Relaxed structures: Pm-3m HfRu(100) on P4/nmm WO3(001)

5 cells of HfRu(100) on 2 of WO3(001), with [02-1] along [110]; the film is strained by +4.2% and +4.2% in the plane and −1.4% along its normal. The learned potential PET-MAD placed the film on the substrate, for up to three pairs of terminations. DFT then relaxed up to 6 Å on each side of the interface, with the rest of the substrate held and the rest of the film rigid, and the same atoms of each slab alone.

The strained slab of Pm-3m HfRu(100) alone (20 Hf and 20 Ru atoms), relaxed in r2SCAN+rVV10:
40
Lattice="5.3025 5.3025 0 -5.3025 5.3025 0 0 0 24" pbc="T T F"
Hf 0.193 2.825 6.697
Hf -2.994 3.887 6.697
Hf 4.426 4.949 6.697
Hf 1.249 6.01 6.699
Hf -1.929 7.065 6.699
Ru 2.317 3.905 8.047
Ru -0.865 4.963 8.046
Ru -4.049 6.026 8.045
Ru 3.375 7.088 8.046
Ru 0.194 8.145 8.047
Hf 0.195 2.847 9.761
Hf -2.987 3.907 9.761
Hf 4.437 4.968 9.761
Hf 1.256 6.028 9.762
Hf -1.926 7.088 9.761
Ru 2.314 3.906 11.251
Ru -0.867 4.966 11.251
Ru -4.049 6.027 11.251
Ru 3.374 7.088 11.251
Ru 0.193 8.148 11.251
Hf 0.19 2.845 12.917
Hf -2.992 3.905 12.917
Hf 4.431 4.966 12.917
Hf 1.25 6.026 12.917
Hf -1.932 7.087 12.917
Ru 2.314 3.902 14.439
Ru -0.868 4.963 14.439
Ru -4.049 6.023 14.439
Ru 3.374 7.084 14.439
Ru 0.193 8.144 14.439
Hf 0.194 2.841 16.137
Hf -2.988 3.902 16.137
Hf 4.436 4.963 16.137
Hf 1.254 6.023 16.137
Hf -1.927 7.083 16.137
Ru 2.314 3.9 17.363
Ru -0.867 4.96 17.363
Ru -4.049 6.021 17.363
Ru 3.374 7.081 17.363
Ru 0.193 8.142 17.363
